Relaxed structures from a DFT study of Mg on Au's site at the top of the slip by 1/6[11-2] on (111) in Au (Fm-3m)

They can include metastable forms and reference structures, such as a clean host or a free molecule. Learned potentials proposed many of the starting structures, and made any amorphous part.

A guest at one site (Au107Mg), relaxed in r2SCAN with the slip held:
108
Lattice="8.7494 -5.0515 0 0 10.1029 0 0.802 0.4631 21.5242" pbc="T T T"
Au 5.835 -1.686 1.136
Au 8.75 -1.684 1.141
Au 1.458 0.842 1.144
Au 4.374 0.841 1.141
Au 7.291 0.842 1.139
Au 2.916 3.368 1.141
Au 5.83 3.366 1.138
Au 8.75 3.369 1.142
Au 1.458 5.896 1.136
Au 4.375 5.893 1.139
Au 7.292 5.893 1.142
Au 2.917 8.42 1.141
Au 8.752 -3.37 3.529
Au 4.379 -0.845 3.519
Au 7.295 -0.843 3.521
Au 2.914 1.682 3.526
Au 5.831 1.682 3.522
Au 8.749 1.687 3.522
Au 1.458 4.215 3.519
Au 4.372 4.209 3.522
Au 7.288 4.208 3.522
Au 2.917 6.739 3.521
Au 5.835 6.734 3.522
Au 1.457 9.264 3.529
Au 7.293 -2.527 5.905
Au 2.906 0.009 5.927
Au 5.834 -0.005 5.904
Au 8.752 0 5.907
Au 1.461 2.512 5.927
Au 4.374 2.525 5.904
Au 7.287 2.524 5.904
Au 5.83 5.048 5.904
Au 2.912 5.055 5.904
Au 8.763 5.059 5.939
Au 1.459 7.58 5.905
Au 4.376 7.579 5.907
Au 5.835 -1.683 8.294
Au 8.769 -1.713 8.296
Mg 1.451 0.838 8.301
Au 4.351 0.841 8.29
Au 7.294 0.838 8.292
Au 2.903 3.348 8.29
Au 5.833 3.368 8.292
Au 8.763 3.384 8.289
Au 1.46 5.894 8.294
Au 4.373 5.897 8.292
Au 7.312 5.897 8.289
Au 2.901 8.451 8.296
Au 6.634 -2.905 10.746
Au 2.259 -0.372 10.725
Au 5.18 -0.381 10.746
Au 8.091 -0.38 10.743
Au 0.807 2.142 10.725
Au 3.704 2.138 10.738
Au 6.632 2.149 10.742
Au 2.26 4.676 10.746
Au 5.177 4.669 10.742
Au 8.108 4.681 10.733
Au 0.802 7.198 10.746
Au 3.716 7.197 10.743
Au 5.175 -2.063 13.136
Au 8.088 -2.06 13.143
Au 0.806 0.465 13.133
Au 3.718 0.461 13.136
Au 6.635 0.466 13.136
Au 2.259 2.989 13.136
Au 5.175 2.988 13.128
Au 8.094 2.992 13.131
Au 0.801 5.513 13.136
Au 3.721 5.513 13.136
Au 6.638 5.514 13.131
Au 2.26 8.034 13.143
Au 8.093 -3.747 15.517
Au 3.718 -1.22 15.518
Au 6.631 -1.219 15.523
Au 2.261 1.305 15.516
Au 5.178 1.308 15.518
Au 8.093 1.306 15.518
Au 0.802 3.83 15.518
Au 3.722 3.831 15.518
Au 6.634 3.83 15.514
Au 2.26 6.352 15.523
Au 5.178 6.356 15.518
Au 0.801 8.882 15.517
Au 6.635 -2.904 17.9
Au 2.26 -0.378 17.898
Au 5.175 -0.378 17.901
Au 8.093 -0.379 17.9
Au 0.802 2.146 17.898
Au 3.718 2.146 17.898
Au 6.636 2.148 17.9
Au 2.26 4.671 17.901
Au 5.178 4.672 17.9
Au 8.094 4.673 17.898
Au 0.802 7.198 17.9
Au 3.719 7.198 17.9
Au 5.177 -2.062 20.282
Au 8.095 -2.064 20.281
Au 0.802 0.463 20.283
Au 3.717 0.464 20.284
Au 6.635 0.463 20.281
Au 2.26 2.987 20.284
Au 5.176 2.988 20.281
Au 8.093 2.99 20.283
Au 0.803 5.514 20.282
Au 3.718 5.515 20.281
Au 6.635 5.514 20.283
Au 2.26 8.042 20.281

A guest at one site (Au107Mg), relaxed in r2SCAN with the slip held:
108
Lattice="8.7494 -5.0515 0 0 10.1029 0 0.802 0.4631 21.5242" pbc="T T T"
Au 5.834 -1.681 1.141
Au 8.752 -1.686 1.141
Au 1.454 0.84 1.137
Au 4.374 0.845 1.144
Au 7.295 0.839 1.137
Au 2.919 3.366 1.144
Au 5.83 3.366 1.144
Au 8.748 3.366 1.141
Au 1.461 5.893 1.141
Au 4.374 5.898 1.137
Au 7.289 5.893 1.141
Au 2.916 8.422 1.141
Au 8.75 -3.37 3.525
Au 4.375 -0.84 3.522
Au 7.293 -0.84 3.524
Au 2.93 1.692 3.548
Au 5.82 1.691 3.545
Au 8.749 1.681 3.525
Au 1.46 4.209 3.522
Au 4.375 4.195 3.545
Au 7.289 4.208 3.521
Au 2.919 6.736 3.524
Au 5.83 6.736 3.525
Au 1.456 9.263 3.525
Au 7.29 -2.525 5.902
Au 2.93 0.024 5.903
Au 5.817 0.024 5.905
Au 8.748 0 5.904
Au 1.486 2.525 5.903
Mg 4.381 2.529 5.915
Au 7.264 2.525 5.904
Au 2.93 5.026 5.905
Au 5.818 5.028 5.904
Au 8.749 5.051 5.902
Au 1.458 7.576 5.902
Au 4.374 7.576 5.904
Au 5.83 -1.684 8.29
Au 8.749 -1.68 8.287
Au 1.457 0.841 8.294
Au 7.287 0.843 8.295
Au 4.368 0.855 8.272
Au 2.924 3.356 8.272
Au 5.831 3.367 8.272
Au 8.754 3.369 8.286
Au 1.457 5.891 8.29
Au 4.374 5.889 8.295
Au 7.295 5.897 8.286
Au 2.92 8.417 8.287
Au 6.636 -2.906 10.744
Au 2.262 -0.38 10.746
Au 5.18 -0.381 10.749
Au 8.095 -0.378 10.745
Au 0.802 2.149 10.746
Au 3.716 2.146 10.741
Au 6.632 2.146 10.746
Au 2.26 4.677 10.749
Au 5.175 4.67 10.746
Au 8.091 4.672 10.742
Au 0.801 7.2 10.744
Au 3.72 7.199 10.745
Au 5.177 -2.065 13.139
Au 8.093 -2.063 13.136
Au 0.801 0.463 13.134
Au 3.719 0.464 13.135
Au 6.635 0.462 13.138
Au 2.261 2.989 13.135
Au 5.177 2.989 13.134
Au 8.094 2.99 13.135
Au 0.8 5.516 13.139
Au 3.718 5.515 13.138
Au 6.636 5.515 13.135
Au 2.26 8.04 13.136
Au 8.094 -3.747 15.518
Au 3.719 -1.221 15.518
Au 6.635 -1.221 15.52
Au 2.261 1.305 15.516
Au 5.176 1.306 15.517
Au 8.092 1.306 15.52
Au 0.802 3.831 15.518
Au 3.719 3.83 15.517
Au 6.635 3.831 15.517
Au 2.26 6.356 15.52
Au 5.177 6.355 15.52
Au 0.802 8.883 15.518
Au 6.635 -2.904 17.9
Au 2.26 -0.378 17.9
Au 5.176 -0.377 17.899
Au 8.094 -0.378 17.9
Au 0.802 2.146 17.9
Au 3.718 2.147 17.901
Au 6.634 2.147 17.902
Au 2.262 4.671 17.899
Au 5.177 4.672 17.902
Au 8.092 4.672 17.899
Au 0.802 7.198 17.9
Au 3.72 7.199 17.9
Au 5.177 -2.059 20.279
Au 8.093 -2.063 20.282
Au 0.799 0.461 20.279
Au 3.718 0.464 20.283
Au 6.635 0.464 20.283
Au 2.261 2.988 20.283
Au 5.177 2.989 20.284
Au 8.093 2.989 20.284
Au 0.805 5.513 20.279
Au 3.719 5.515 20.283
Au 6.635 5.515 20.284
Au 2.26 8.04 20.282

A guest at one site (Au107Mg), relaxed in r2SCAN with the slip held:
108
Lattice="8.7494 -5.0515 0 0 10.1029 0 0.802 0.4631 21.5242" pbc="T T T"
Au 5.835 -1.682 1.143
Au 8.751 -1.685 1.139
Au 7.291 0.839 1.143
Au 5.831 3.367 1.139
Au 8.747 3.369 1.143
Au 1.461 5.894 1.143
Au 4.372 5.894 1.143
Au 7.292 5.891 1.143
Au 2.916 8.421 1.139
Au 1.47 0.849 1.163
Au 4.363 0.849 1.162
Au 2.916 3.354 1.162
Au 8.777 -3.368 3.521
Au 4.361 -0.817 3.521
Au 7.291 -0.842 3.521
Mg 2.917 1.684 3.524
Au 5.805 1.684 3.522
Au 8.749 1.684 3.521
Au 1.472 4.185 3.521
Au 4.361 4.185 3.522
Au 7.291 4.21 3.521
Au 2.916 6.735 3.521
Au 5.833 6.735 3.521
Au 1.472 9.285 3.521
Au 7.291 -2.523 5.899
Au 2.917 0.013 5.881
Au 5.831 0.001 5.904
Au 8.747 -0.002 5.9
Au 1.47 2.519 5.881
Au 4.363 2.519 5.881
Au 7.291 2.528 5.899
Au 2.916 5.05 5.904
Au 5.835 5.05 5.899
Au 8.752 5.053 5.904
Au 1.46 7.576 5.899
Au 4.372 7.576 5.9
Au 5.829 -1.683 8.291
Au 8.743 -1.683 8.296
Au 1.462 0.844 8.29
Au 4.373 0.844 8.289
Au 7.289 0.844 8.293
Au 2.917 3.365 8.289
Au 5.84 3.372 8.296
Au 8.753 3.368 8.291
Au 1.456 5.89 8.291
Au 4.376 5.89 8.293
Au 7.293 5.896 8.291
Au 2.914 8.413 8.296
Au 6.636 -2.904 10.747
Au 2.26 -0.379 10.746
Au 5.175 -0.379 10.746
Au 0.802 2.146 10.746
Au 3.719 2.147 10.745
Au 6.635 2.146 10.749
Au 2.259 4.672 10.746
Au 5.176 4.674 10.749
Au 8.092 4.672 10.746
Au 0.803 7.199 10.747
Au 8.092 -0.376 10.75
Au 3.721 7.196 10.75
Au 5.177 -2.063 13.138
Au 8.093 -2.062 13.136
Au 0.803 0.464 13.136
Au 3.718 0.464 13.135
Au 6.633 0.463 13.138
Au 2.261 2.988 13.135
Au 5.176 2.989 13.136
Au 8.093 2.99 13.137
Au 0.802 5.515 13.138
Au 3.718 5.513 13.138
Au 6.636 5.514 13.137
Au 2.261 8.04 13.136
Au 8.093 -3.747 15.518
Au 3.718 -1.219 15.517
Au 6.636 -1.22 15.519
Au 2.26 1.305 15.52
Au 5.176 1.305 15.521
Au 8.093 1.305 15.518
Au 0.804 3.829 15.517
Au 3.718 3.83 15.521
Au 6.633 3.83 15.518
Au 2.261 6.357 15.519
Au 5.177 6.357 15.518
Au 0.801 8.883 15.518
Au 6.635 -2.905 17.9
Au 2.26 -0.378 17.901
Au 5.177 -0.378 17.901
Au 8.096 -0.381 17.897
Au 0.802 2.146 17.901
Au 3.719 2.147 17.902
Au 6.635 2.147 17.902
Au 2.261 4.673 17.901
Au 5.176 4.673 17.902
Au 8.09 4.671 17.897
Au 0.802 7.198 17.9
Au 3.718 7.202 17.897
Au 5.178 -2.06 20.283
Au 8.095 -2.065 20.283
Au 0.798 0.461 20.279
Au 3.718 0.466 20.286
Au 6.639 0.46 20.279
Au 2.263 2.987 20.286
Au 5.174 2.987 20.286
Au 8.092 2.987 20.284
Au 0.805 5.514 20.283
Au 3.718 5.52 20.279
Au 6.632 5.514 20.284
Au 2.259 8.043 20.283

A guest at one site (Au107Mg), relaxed in r2SCAN with the slip held:
108
Lattice="8.7494 -5.0515 0 0 10.1029 0 0.802 0.4631 21.5242" pbc="T T T"
Au 5.833 -1.684 1.14
Au 8.763 -1.708 1.14
Mg 1.459 0.842 1.14
Au 4.347 0.842 1.14
Au 7.291 0.842 1.14
Au 2.903 3.344 1.14
Au 5.833 3.368 1.14
Au 8.763 3.392 1.139
Au 1.458 5.893 1.14
Au 4.375 5.893 1.14
Au 7.319 5.893 1.139
Au 2.902 8.444 1.14
Au 8.761 -3.375 3.499
Au 4.373 -0.841 3.522
Au 7.289 -0.844 3.518
Au 2.905 1.677 3.499
Au 5.833 1.686 3.518
Au 8.752 1.683 3.518
Au 1.458 4.208 3.522
Au 4.377 4.208 3.518
Au 7.293 4.21 3.522
Au 2.914 6.734 3.518
Au 5.833 6.738 3.518
Au 1.458 9.275 3.499
Au 7.287 -2.523 5.906
Au 2.914 0.001 5.899
Au 5.831 0.002 5.902
Au 8.748 -0.003 5.902
Au 1.458 2.523 5.899
Au 4.379 2.528 5.907
Au 7.294 2.526 5.902
Au 2.917 5.048 5.902
Au 5.834 5.054 5.902
Au 8.752 5.053 5.899
Au 1.459 7.572 5.906
Au 4.372 7.577 5.902
Au 5.829 -1.683 8.296
Au 8.749 -1.684 8.292
Au 1.458 0.842 8.291
Au 4.375 0.843 8.292
Au 7.291 0.842 8.294
Au 2.917 3.367 8.292
Au 5.838 3.37 8.297
Au 8.751 3.367 8.291
Au 1.457 5.89 8.296
Au 4.375 5.893 8.294
Au 7.291 5.895 8.291
Au 2.916 8.419 8.292
Au 6.635 -2.904 10.747
Au 2.26 -0.378 10.745
Au 5.176 -0.378 10.748
Au 8.093 -0.38 10.747
Au 0.803 2.146 10.745
Au 3.718 2.146 10.745
Au 6.635 2.147 10.748
Au 2.261 4.671 10.748
Au 5.177 4.673 10.748
Au 8.094 4.673 10.746
Au 0.802 7.198 10.747
Au 3.718 7.198 10.747
Au 5.178 -2.062 13.137
Au 8.095 -2.064 13.136
Au 0.802 0.463 13.138
Au 3.718 0.464 13.139
Au 6.635 0.462 13.137
Au 2.26 2.988 13.139
Au 5.175 2.988 13.136
Au 8.093 2.989 13.137
Au 0.803 5.515 13.137
Au 3.718 5.515 13.137
Au 6.635 5.514 13.137
Au 2.26 8.042 13.136
Au 8.094 -3.747 15.52
Au 3.719 -1.22 15.519
Au 6.638 -1.223 15.516
Au 2.26 1.305 15.52
Au 5.177 1.305 15.521
Au 8.093 1.305 15.518
Au 0.803 3.831 15.519
Au 3.718 3.831 15.521
Au 6.632 3.829 15.516
Au 2.26 6.36 15.516
Au 5.176 6.356 15.518
Au 0.802 8.883 15.52
Au 6.637 -2.907 17.901
Au 2.26 -0.376 17.904
Au 5.181 -0.382 17.897
Au 8.096 -0.379 17.902
Au 0.804 2.145 17.904
Au 3.716 2.145 17.904
Au 6.634 2.145 17.902
Au 2.26 4.678 17.897
Au 5.174 4.672 17.902
Au 8.089 4.67 17.897
Au 0.801 7.201 17.901
Au 3.719 7.201 17.902
Au 5.179 -2.061 20.285
Au 8.095 -2.064 20.282
Au 0.814 0.47 20.305
Au 3.707 0.47 20.304
Au 6.634 0.461 20.286
Au 2.26 2.975 20.304
Au 5.175 2.988 20.282
Au 8.091 2.99 20.286
Au 0.805 5.516 20.285
Au 3.716 5.515 20.286
Au 6.635 5.512 20.286
Au 2.26 8.042 20.282

A guest at one site (Au107Mg), relaxed in r2SCAN with the slip held:
108
Lattice="8.7494 -5.0515 0 0 10.1029 0 0.802 0.4631 21.5242" pbc="T T T"
Au 5.831 -1.686 1.136
Au 8.75 -1.686 1.14
Au 1.446 0.835 1.117
Au 4.374 0.844 1.136
Au 7.294 0.841 1.136
Au 2.918 3.366 1.136
Au 5.835 3.369 1.14
Au 8.749 3.381 1.118
Au 1.456 5.892 1.136
Au 4.375 5.896 1.136
Au 7.303 5.886 1.118
Au 2.915 8.42 1.14
Au 8.749 -3.37 3.518
Au 4.373 -0.84 3.52
Au 7.29 -0.845 3.52
Au 2.921 1.686 3.524
Au 5.836 1.684 3.52
Au 8.75 1.679 3.524
Au 1.459 4.207 3.52
Au 4.376 4.212 3.52
Au 7.294 4.211 3.518
Au 2.914 6.736 3.52
Au 5.829 6.738 3.524
Au 1.456 9.262 3.518
Au 7.291 -2.526 5.902
Au 2.916 0.001 5.902
Au 5.833 0 5.903
Au 8.75 -0.003 5.906
Au 1.459 2.525 5.902
Au 4.378 2.528 5.906
Au 7.291 2.525 5.901
Au 2.917 5.052 5.903
Au 5.833 5.052 5.901
Au 8.749 5.052 5.901
Au 1.458 7.577 5.902
Au 4.372 7.579 5.906
Au 5.832 -1.685 8.293
Au 8.749 -1.686 8.294
Au 1.459 0.842 8.292
Au 4.375 0.842 8.292
Au 7.292 0.842 8.294
Au 2.917 3.368 8.292
Au 5.834 3.368 8.294
Au 8.749 3.369 8.291
Au 1.457 5.893 8.293
Au 4.375 5.894 8.294
Au 7.292 5.893 8.291
Au 2.915 8.42 8.294
Au 6.637 -2.906 10.746
Au 2.26 -0.378 10.749
Au 5.177 -0.38 10.746
Au 8.094 -0.379 10.747
Au 0.802 2.146 10.749
Au 3.717 2.146 10.746
Au 6.635 2.147 10.747
Au 2.26 4.673 10.746
Au 5.177 4.672 10.747
Au 8.093 4.672 10.748
Au 0.802 7.2 10.746
Au 3.719 7.199 10.747
Au 5.18 -2.065 13.134
Au 8.094 -2.063 13.138
Au 0.802 0.463 13.139
Au 3.719 0.463 13.139
Au 6.635 0.463 13.137
Au 2.26 2.989 13.139
Au 5.173 2.987 13.134
Au 8.093 2.989 13.138
Au 0.802 5.518 13.134
Au 3.718 5.514 13.137
Au 6.635 5.514 13.138
Au 2.261 8.041 13.138
Au 8.095 -3.748 15.522
Au 3.723 -1.223 15.516
Au 6.638 -1.221 15.52
Au 2.257 1.303 15.522
Au 5.175 1.303 15.52
Au 8.092 1.308 15.52
Au 0.802 3.836 15.516
Au 3.716 3.831 15.52
Au 6.63 3.828 15.516
Au 2.261 6.359 15.52
Au 5.179 6.354 15.52
Au 0.802 8.885 15.522
Au 6.637 -2.906 17.9
Au 2.248 -0.372 17.922
Au 5.176 -0.381 17.904
Au 8.096 -0.378 17.903
Au 0.802 2.133 17.922
Au 3.717 2.146 17.9
Au 6.633 2.148 17.904
Au 2.258 4.673 17.904
Au 5.177 4.67 17.904
Au 8.105 4.679 17.923
Au 0.802 7.2 17.9
Au 3.721 7.2 17.903
Au 5.177 -2.063 20.282
Au 8.107 -2.087 20.282
Mg 0.802 0.463 20.282
Au 3.691 0.463 20.282
Au 6.635 0.463 20.282
Au 2.246 2.965 20.282
Au 5.177 2.989 20.282
Au 8.107 3.013 20.282
Au 0.802 5.515 20.282
Au 3.719 5.514 20.282
Au 6.663 5.515 20.282
Au 2.246 8.065 20.282
